Relaxed structures: P-4m2 InGaP2(100) [zincblende (110)] on Pnnm OsP2(101)

3 cells of InGaP2(100) on 2 of OsP2(101), with [001] along [10-1]; the film is strained by +2.9% and −1.4% in the plane and −0.8% along its normal. The learned potential PET-MAD placed the film on the substrate, for up to three pairs of terminations. DFT then relaxed up to 6 Å on each side of the interface, with the rest of the substrate held and the rest of the film rigid, and the same atoms of each slab alone.

The interface (18 Ga, 18 In, 36 Os and 108 P atoms), relaxed in r2SCAN+rVV10:
180
Lattice="5.8719 0 0 0 11.7893 0 0 0 60.48" pbc="T T F"
P 5.146 3.721 7.857
P 2.208 5.129 7.852
P 5.146 9.616 7.857
P 2.208 11.024 7.852
Os 2.994 3.022 8.261
Os 0.06 5.828 8.263
Os 2.994 8.917 8.261
Os 0.06 11.723 8.263
P 3.725 0.76 8.368
P 0.787 2.197 8.367
P 3.725 6.655 8.368
P 0.787 8.091 8.367
P 3.655 3.693 10.289
P 0.72 5.153 10.289
P 3.655 9.587 10.289
P 0.72 11.048 10.289
Os 4.367 0.008 10.708
Os 1.428 2.942 10.706
Os 4.367 5.903 10.708
Os 1.428 8.837 10.706
P 2.166 0.752 11.099
P 5.098 2.198 11.1
P 2.166 6.647 11.099
P 5.098 8.093 11.1
P 2.19 3.696 12.798
P 5.126 5.146 12.798
P 2.19 9.59 12.798
P 5.126 11.041 12.798
Os 2.907 0 13.211
Os 5.843 2.947 13.211
Os 2.907 5.895 13.211
Os 5.843 8.842 13.211
P 0.689 0.748 13.625
P 3.625 2.199 13.625
P 0.689 6.643 13.625
P 3.625 8.094 13.625
P 0.727 3.696 15.338
P 3.663 5.146 15.338
P 0.727 9.59 15.338
P 3.663 11.041 15.338
Os 1.444 0 15.751
Os 4.38 2.947 15.751
Os 1.444 5.895 15.751
Os 4.38 8.842 15.751
P 5.098 0.748 16.164
P 2.162 2.199 16.164
P 5.098 6.643 16.164
P 2.162 8.094 16.164
P 5.136 3.696 17.878
P 2.2 5.146 17.878
P 5.136 9.59 17.878
P 2.2 11.041 17.878
Os 5.853 0 18.291
Os 2.917 2.947 18.291
Os 5.853 5.895 18.291
Os 2.917 8.842 18.291
P 3.634 0.748 18.704
P 0.698 2.199 18.704
P 3.634 6.643 18.704
P 0.698 8.094 18.704
P 3.672 3.696 20.418
P 0.736 5.146 20.418
P 3.672 9.59 20.418
P 0.736 11.041 20.418
Os 4.39 0 20.831
Os 1.454 2.947 20.831
Os 4.39 5.895 20.831
Os 1.454 8.842 20.831
P 2.171 0.748 21.244
P 5.107 2.199 21.244
P 2.171 6.643 21.244
P 5.107 8.094 21.244
P 2.209 3.696 22.957
P 5.145 5.146 22.957
P 2.209 9.59 22.957
P 5.145 11.041 22.957
Os 2.926 0 23.371
Os 5.862 2.947 23.371
Os 2.926 5.895 23.371
Os 5.862 8.842 23.371
P 0.708 0.748 23.784
P 3.644 2.199 23.784
P 0.708 6.643 23.784
P 3.644 8.094 23.784
P 0.75 3.711 25.501
P 3.678 5.155 25.508
P 0.739 9.595 25.489
P 3.659 11.049 25.514
Os 1.451 0.008 25.931
Os 4.383 2.953 25.925
Os 1.489 5.898 25.907
Os 4.385 8.863 25.875
P 5.105 0.759 26.341
P 2.188 2.196 26.319
P 5.128 6.655 26.292
P 2.18 8.099 26.311
P 5.165 3.763 28.017
P 5.124 9.6 27.97
P 2.168 5.155 28.207
P 2.113 10.994 28.175
Os 5.815 0.071 28.436
Os 0.015 5.944 28.365
Os 2.929 8.841 28.359
Os 2.97 2.956 28.517
P 3.566 0.701 28.832
P 0.782 2.232 28.779
P 3.715 6.666 28.834
P 0.695 8.183 28.888
P 3.462 8.003 30.551
P 4.375 11.496 30.63
P 3.941 3.44 30.661
Ga 5.555 5.204 30.654
Ga 5.556 9.048 30.835
Ga 5.513 1.689 31.001
In 2.571 11.332 32.593
In 2.513 3.553 32.726
P 0.798 5.436 32.748
In 2.325 7.428 32.717
P 1.027 1.544 32.842
P 0.849 9.469 32.822
P 4.027 7.444 34.643
Ga 5.422 1.537 34.718
P 4.08 3.513 34.711
Ga 5.385 5.481 34.73
Ga 5.367 9.432 34.745
P 4.046 11.388 34.672
P 0.874 1.566 36.678
In 2.472 3.529 36.68
P 0.874 5.495 36.678
In 2.472 7.459 36.68
P 0.874 9.425 36.678
In 2.472 11.389 36.68
Ga 5.407 1.556 38.655
P 4.06 3.52 38.656
Ga 5.407 5.486 38.655
P 4.06 7.45 38.656
Ga 5.407 9.415 38.655
P 4.06 11.379 38.656
P 0.874 1.566 40.632
In 2.472 3.529 40.634
P 0.874 5.495 40.632
In 2.472 7.459 40.634
P 0.874 9.425 40.632
In 2.472 11.389 40.634
Ga 5.407 1.556 42.609
P 4.06 3.52 42.61
Ga 5.407 5.486 42.609
P 4.06 7.45 42.61
Ga 5.407 9.415 42.609
P 4.06 11.379 42.61
P 0.874 1.566 44.586
In 2.472 3.529 44.588
P 0.874 5.495 44.586
In 2.472 7.459 44.588
P 0.874 9.425 44.586
In 2.472 11.389 44.588
Ga 5.407 1.556 46.563
P 4.06 3.52 46.565
Ga 5.407 5.486 46.563
P 4.06 7.45 46.565
Ga 5.407 9.415 46.563
P 4.06 11.379 46.565
P 0.846 1.559 48.548
In 2.46 3.524 48.517
P 0.846 5.489 48.548
In 2.46 7.454 48.517
P 0.846 9.419 48.548
In 2.46 11.383 48.517
P 4.045 3.521 50.54
P 4.045 7.451 50.54
P 4.045 11.381 50.54
Ga 5.396 1.557 50.566
Ga 5.396 5.487 50.566
Ga 5.396 9.416 50.566
In 2.068 3.521 52.069
In 2.068 7.451 52.069
In 2.068 11.381 52.069
P 0.685 1.556 52.647
P 0.685 5.486 52.647
P 0.685 9.415 52.647

The strained slab of P-4m2 InGaP2(100) [zincblende (110)] alone (18 Ga, 18 In and 36 P atoms), relaxed in r2SCAN+rVV10:
72
Lattice="5.8719 0 0 0 11.7893 0 0 0 35.84" pbc="T T F"
P 3.784 3.633 6.842
P 3.785 7.563 6.842
P 3.785 11.493 6.842
Ga 4.842 1.668 7.556
Ga 4.842 5.598 7.556
Ga 4.842 9.528 7.556
In 2.304 3.635 8.94
In 2.304 7.564 8.94
In 2.304 11.494 8.94
P 0.713 1.67 9.117
P 0.712 5.599 9.117
P 0.713 9.529 9.117
P 3.848 3.635 11.008
P 3.848 7.564 11.008
P 3.848 11.494 11.008
Ga 5.205 1.67 11.076
Ga 5.205 5.599 11.076
Ga 5.205 9.529 11.076
P 0.689 1.671 13.018
In 2.288 3.634 13.02
P 0.689 5.601 13.018
In 2.288 7.564 13.02
P 0.689 9.53 13.018
In 2.288 11.494 13.02
Ga 5.223 1.661 14.996
P 3.875 3.625 14.997
Ga 5.223 5.591 14.996
P 3.875 7.555 14.997
Ga 5.223 9.521 14.996
P 3.875 11.485 14.997
P 0.689 1.671 16.973
In 2.288 3.634 16.975
P 0.689 5.601 16.973
In 2.288 7.564 16.975
P 0.689 9.53 16.973
In 2.288 11.494 16.975
Ga 5.223 1.661 18.95
Ga 5.223 5.591 18.95
Ga 5.223 9.521 18.95
P 3.875 3.625 18.951
P 3.875 7.555 18.951
P 3.875 11.485 18.951
P 0.689 1.671 20.927
In 2.288 3.634 20.929
P 0.689 5.601 20.927
In 2.288 7.564 20.929
P 0.689 9.53 20.927
In 2.288 11.494 20.929
Ga 5.223 1.661 22.904
P 3.875 3.625 22.905
Ga 5.223 5.591 22.904
P 3.875 7.555 22.905
Ga 5.223 9.521 22.904
P 3.875 11.485 22.905
P 0.662 1.664 24.889
In 2.275 3.629 24.857
P 0.662 5.594 24.889
In 2.275 7.559 24.857
P 0.662 9.524 24.889
In 2.275 11.489 24.857
Ga 5.212 1.662 26.907
P 3.86 3.627 26.881
Ga 5.212 5.592 26.907
P 3.86 7.556 26.881
Ga 5.212 9.521 26.907
P 3.86 11.486 26.881
In 1.883 3.627 28.41
In 1.883 7.556 28.41
In 1.883 11.486 28.41
P 0.501 1.661 28.988
P 0.501 5.591 28.988
P 0.501 9.521 28.988

The interface (18 Ga, 18 In, 36 Os and 108 P atoms), relaxed in r2SCAN+rVV10:
180
Lattice="5.8719 0 0 0 11.7893 0 0 0 60.48" pbc="T T F"
P 2.208 5.129 7.749
P 2.208 11.024 7.749
P 5.146 3.721 7.754
P 5.146 9.616 7.754
Os 2.994 3.022 8.158
Os 0.06 5.828 8.16
Os 2.994 8.917 8.158
Os 0.06 11.723 8.16
P 3.725 0.76 8.265
P 0.787 2.197 8.264
P 3.725 6.655 8.265
P 0.787 8.091 8.264
P 3.655 3.693 10.186
P 0.72 5.153 10.186
P 3.655 9.587 10.186
P 0.72 11.048 10.186
Os 4.367 0.008 10.605
Os 1.428 2.942 10.602
Os 4.367 5.903 10.605
Os 1.428 8.837 10.602
P 2.166 0.752 10.996
P 5.098 2.198 10.997
P 2.166 6.647 10.996
P 5.098 8.093 10.997
P 2.19 3.696 12.695
P 5.126 5.146 12.695
P 2.19 9.59 12.695
P 5.126 11.041 12.695
Os 2.907 0 13.108
Os 5.843 2.947 13.108
Os 2.907 5.895 13.108
Os 5.843 8.842 13.108
P 0.689 0.748 13.521
P 3.625 2.199 13.521
P 0.689 6.643 13.521
P 3.625 8.094 13.521
P 0.727 3.696 15.235
P 3.663 5.146 15.235
P 0.727 9.59 15.235
P 3.663 11.041 15.235
Os 1.444 0 15.648
Os 4.38 2.947 15.648
Os 1.444 5.895 15.648
Os 4.38 8.842 15.648
P 5.098 0.748 16.061
P 2.162 2.199 16.061
P 5.098 6.643 16.061
P 2.162 8.094 16.061
P 5.136 3.696 17.775
P 2.2 5.146 17.775
P 5.136 9.59 17.775
P 2.2 11.041 17.775
Os 5.853 0 18.188
Os 2.917 2.947 18.188
Os 5.853 5.895 18.188
Os 2.917 8.842 18.188
P 3.634 0.748 18.601
P 0.698 2.199 18.601
P 3.634 6.643 18.601
P 0.698 8.094 18.601
P 3.672 3.696 20.314
P 0.736 5.146 20.314
P 3.672 9.59 20.314
P 0.736 11.041 20.314
Os 4.39 0 20.728
Os 1.454 2.947 20.728
Os 4.39 5.895 20.728
Os 1.454 8.842 20.728
P 2.171 0.748 21.141
P 5.107 2.199 21.141
P 2.171 6.643 21.141
P 5.107 8.094 21.141
P 2.209 3.696 22.854
P 5.145 5.146 22.854
P 2.209 9.59 22.854
P 5.145 11.041 22.854
Os 2.926 0 23.268
Os 5.862 2.947 23.268
Os 2.926 5.895 23.268
Os 5.862 8.842 23.268
P 0.708 0.748 23.681
P 3.644 2.199 23.681
P 0.708 6.643 23.681
P 3.644 8.094 23.681
P 0.742 3.691 25.386
P 3.66 5.142 25.398
P 0.752 9.575 25.414
P 3.677 11.029 25.396
Os 4.377 2.955 25.772
Os 1.462 5.883 25.848
Os 4.388 8.842 25.815
Os 1.49 11.78 25.798
P 5.124 0.743 26.156
P 2.185 2.183 26.19
P 5.094 6.644 26.227
P 2.196 8.09 26.278
P 5.063 3.753 27.906
P 5.143 9.623 27.967
P 2.111 5.121 28.06
P 2.158 11.026 28.085
Os 0.019 0.071 28.22
Os 2.897 2.923 28.285
Os 5.809 5.943 28.269
Os 2.963 8.857 28.407
P 0.696 2.223 28.644
P 3.706 0.76 28.695
P 3.571 6.598 28.817
P 0.734 8.119 28.753
P 3.457 2.035 30.492
In 5.497 3.655 30.681
P 3.638 9.53 30.728
In 5.515 11.266 30.723
P 3.984 5.783 30.853
In 5.488 7.818 31.045
Ga 2.375 1.774 32.642
P 1.128 3.777 32.72
Ga 2.506 5.703 32.767
Ga 2.497 9.617 32.765
P 1.095 11.569 32.756
P 1.217 7.655 32.909
P 3.769 1.77 34.643
In 5.409 3.707 34.706
P 3.827 5.672 34.74
P 3.829 9.645 34.736
In 5.393 11.62 34.731
In 5.378 7.652 34.766
Ga 2.473 1.767 36.694
P 1.125 3.732 36.695
Ga 2.473 5.697 36.694
P 1.125 7.661 36.695
Ga 2.473 9.627 36.694
P 1.125 11.591 36.695
P 3.812 1.777 38.671
In 5.41 3.741 38.673
P 3.812 5.707 38.671
In 5.41 7.67 38.673
P 3.812 9.637 38.671
In 5.41 11.6 38.673
Ga 2.473 1.767 40.648
P 1.125 3.732 40.65
Ga 2.473 5.697 40.648
P 1.125 7.661 40.65
Ga 2.473 9.627 40.648
P 1.125 11.591 40.65
P 3.812 1.777 42.626
In 5.41 3.741 42.627
P 3.812 5.707 42.626
In 5.41 7.67 42.627
P 3.812 9.637 42.626
In 5.41 11.6 42.627
Ga 2.473 1.767 44.602
P 1.125 3.732 44.604
Ga 2.473 5.697 44.602
P 1.125 7.661 44.604
Ga 2.473 9.627 44.602
P 1.125 11.591 44.604
P 3.812 1.777 46.58
In 5.41 3.741 46.582
P 3.812 5.707 46.58
In 5.41 7.67 46.582
P 3.812 9.637 46.58
In 5.41 11.6 46.582
Ga 2.453 1.777 48.521
Ga 2.453 5.707 48.521
Ga 2.453 9.637 48.521
P 1.096 3.742 48.588
P 1.096 7.672 48.588
P 1.096 11.601 48.588
P 3.83 1.776 50.481
P 3.83 5.706 50.481
P 3.83 9.636 50.481
In 5.42 3.741 50.654
In 5.42 7.671 50.654
In 5.42 11.601 50.654
Ga 2.107 1.774 52.055
Ga 2.107 5.704 52.055
Ga 2.107 9.633 52.055
P 1.036 3.738 52.749
P 1.036 7.668 52.749
P 1.036 11.598 52.749

The strained slab of P-4m2 InGaP2(100) [zincblende (110)] alone (18 Ga, 18 In and 36 P atoms), relaxed in r2SCAN+rVV10:
72
Lattice="5.8719 0 0 0 11.7893 0 0 0 35.84" pbc="T T F"
P 3.55 1.721 6.856
P 3.55 5.65 6.856
P 3.55 9.58 6.856
In 4.939 3.685 7.425
In 4.939 7.615 7.425
In 4.939 11.545 7.426
Ga 2.404 1.721 8.928
Ga 2.404 5.651 8.928
Ga 2.404 9.58 8.928
P 1.046 3.686 8.955
P 1.046 7.615 8.955
P 1.046 11.545 8.955
P 3.715 1.722 10.953
In 5.326 3.687 10.971
P 3.715 5.651 10.953
In 5.327 7.616 10.971
P 3.715 9.581 10.953
In 5.326 11.546 10.971
Ga 2.398 1.72 12.934
P 1.05 3.684 12.935
Ga 2.398 5.649 12.934
P 1.05 7.614 12.935
Ga 2.398 9.579 12.934
P 1.05 11.543 12.935
P 3.736 1.729 14.911
In 5.335 3.693 14.913
P 3.736 5.659 14.911
In 5.335 7.623 14.913
P 3.736 9.589 14.911
In 5.335 11.552 14.913
Ga 2.398 1.72 16.888
P 1.05 3.684 16.89
Ga 2.398 5.649 16.888
P 1.05 7.614 16.89
Ga 2.398 9.579 16.888
P 1.05 11.543 16.89
P 3.736 1.729 18.866
In 5.335 3.693 18.867
P 3.736 5.659 18.866
In 5.335 7.623 18.867
P 3.736 9.589 18.866
In 5.335 11.552 18.867
Ga 2.398 1.72 20.843
P 1.05 3.684 20.844
Ga 2.398 5.649 20.843
P 1.05 7.614 20.844
Ga 2.398 9.579 20.843
P 1.05 11.543 20.844
P 3.736 1.729 22.82
In 5.335 3.693 22.822
P 3.736 5.659 22.82
In 5.335 7.623 22.822
P 3.736 9.589 22.82
In 5.335 11.552 22.822
Ga 2.377 1.729 24.761
P 1.021 3.694 24.828
Ga 2.377 5.659 24.761
P 1.021 7.624 24.828
Ga 2.377 9.589 24.761
P 1.021 11.554 24.828
P 3.755 1.728 26.721
P 3.755 5.658 26.721
P 3.755 9.588 26.721
In 5.345 3.693 26.894
In 5.345 7.623 26.894
In 5.345 11.553 26.894
Ga 2.031 1.726 28.295
Ga 2.031 5.656 28.295
Ga 2.031 9.586 28.295
P 0.96 3.69 28.989
P 0.96 7.62 28.989
P 0.96 11.55 28.989
